Relaxed structures from a DFT study of these cases:
- the reaction CHO2* → H* + CO2 at a full inhibitor layer of HCOOH (bound by HCOOH → CHO2* + ½ H2; 7.6 per nm²) on bare Ru(0001)
- the reaction CHO2* → CHO* + O* at a full inhibitor layer of HCOOH (bound by HCOOH → CHO2* + ½ H2; 7.6 per nm²) on bare Ru(0001)

They can include metastable forms and reference structures, such as a clean host or a free molecule. Learned potentials proposed many of the starting structures, and made any amorphous part.

A slab (C11H12O22Ru100), relaxed in r2SCAN+rVV10 with the first 50 atoms held:
145
Lattice="13.485 0 0 -6.7425 11.6784 0 0 0 25" pbc="T T F"
Ru 0 1.557 6
Ru 2.697 1.557 6
Ru 5.394 1.557 6
Ru 8.091 1.557 6
Ru 10.788 1.557 6
Ru -1.349 3.893 6
Ru 1.348 3.893 6
Ru 4.045 3.893 6
Ru 6.742 3.893 6
Ru 9.439 3.893 6
Ru -2.697 6.229 6
Ru 0 6.229 6
Ru 2.697 6.229 6
Ru 5.394 6.229 6
Ru 8.091 6.229 6
Ru -4.046 8.564 6
Ru -1.349 8.564 6
Ru 1.348 8.564 6
Ru 4.045 8.564 6
Ru 6.742 8.564 6
Ru -5.394 10.9 6
Ru -2.697 10.9 6
Ru 0 10.9 6
Ru 2.697 10.9 6
Ru 5.394 10.9 6
Ru 1.348 0.779 8.126
Ru 4.045 0.779 8.126
Ru 6.742 0.779 8.126
Ru 9.439 0.779 8.126
Ru 12.136 0.779 8.126
Ru 0 3.114 8.126
Ru 2.697 3.114 8.126
Ru 5.394 3.114 8.126
Ru 8.091 3.114 8.126
Ru 10.788 3.114 8.126
Ru -1.349 5.45 8.126
Ru 1.348 5.45 8.126
Ru 4.045 5.45 8.126
Ru 6.742 5.45 8.126
Ru 9.439 5.45 8.126
Ru -2.697 7.786 8.126
Ru 0 7.786 8.126
Ru 2.697 7.786 8.126
Ru 5.394 7.786 8.126
Ru 8.091 7.786 8.126
Ru -4.046 10.121 8.126
Ru -1.349 10.121 8.126
Ru 1.348 10.121 8.126
Ru 4.045 10.121 8.126
Ru 6.742 10.121 8.126
Ru 2.699 6.226 10.247
Ru 5.399 6.223 10.237
Ru 1.346 8.565 10.239
Ru 4.041 8.567 10.248
Ru 6.741 8.563 10.238
Ru 2.692 10.91 10.246
Ru 5.395 10.908 10.245
Ru 0.008 1.562 10.257
Ru 2.7 1.558 10.257
Ru 5.389 1.555 10.26
Ru 8.092 1.56 10.257
Ru 10.792 1.565 10.253
Ru -1.346 3.891 10.256
Ru 1.349 3.898 10.267
Ru 4.047 3.889 10.253
Ru 6.739 3.886 10.256
Ru 9.439 3.891 10.26
Ru -2.693 6.223 10.254
Ru 0.006 6.23 10.258
Ru 8.093 6.226 10.25
Ru -4.051 8.561 10.251
Ru -1.346 8.564 10.254
Ru -5.397 10.897 10.255
Ru -2.701 10.9 10.265
Ru 0 10.892 10.259
Ru 1.343 0.732 12.301
Ru 6.781 0.746 12.299
Ru 4.048 0.76 12.301
Ru 9.481 0.791 12.293
Ru 12.122 0.792 12.286
Ru 0.024 3.12 12.307
Ru 2.683 3.097 12.307
Ru 5.403 3.104 12.305
Ru 8.061 3.113 12.302
Ru 10.786 3.151 12.3
Ru 9.454 5.439 12.296
Ru -1.306 5.477 12.299
Ru 1.401 5.483 12.302
Ru 4.052 5.464 12.288
Ru 6.737 5.469 12.28
Ru -2.724 7.791 12.284
Ru 0.004 7.792 12.293
Ru 2.717 7.811 12.274
Ru 5.352 7.807 12.268
Ru 8.042 7.766 12.283
Ru -4.058 10.075 12.296
Ru -1.365 10.13 12.307
Ru 1.363 10.121 12.293
Ru 4.044 10.097 12.274
Ru 6.719 10.121 12.292
H 4.036 8.59 13.421
O 1.231 0.466 14.362
O 7.034 0.55 14.372
O 4.128 0.603 14.359
O 9.72 0.784 14.374
O 11.958 0.839 14.362
O 2.48 3.001 14.366
O 0.227 3.108 14.369
O 5.583 3.077 14.357
O 7.836 3.122 14.369
O 10.717 3.375 14.362
O 9.555 5.3 14.367
O 3.956 5.583 14.371
O -1.128 5.693 14.362
O 1.71 5.675 14.387
O 6.715 5.66 14.354
O 7.785 7.628 14.361
O -0.098 7.697 14.354
O -2.903 7.874 14.352
O -4.076 9.787 14.367
O 1.36 10.244 14.362
O -1.499 10.32 14.388
O 6.734 10.261 14.364
C 10.843 0.834 14.931
C 1.349 2.999 14.919
C 6.705 3.091 14.918
C 10.151 4.344 14.923
C 2.843 5.647 14.937
C 7.243 6.644 14.92
C -0.626 6.705 14.913
C -3.528 8.799 14.917
C -6.138 11.207 14.918
C -2.056 11.318 14.925
C 0.868 11.253 14.921
H 10.849 0.861 16.029
H 1.348 2.916 16.014
H 6.697 3.077 16.016
H 10.177 4.354 16.02
H 2.853 5.694 16.036
H -0.645 6.719 16.011
H 7.216 6.655 16.018
H -3.589 8.752 16.013
H -6.149 11.218 16.016
H -2.055 11.338 16.025
H 0.928 11.279 16.017
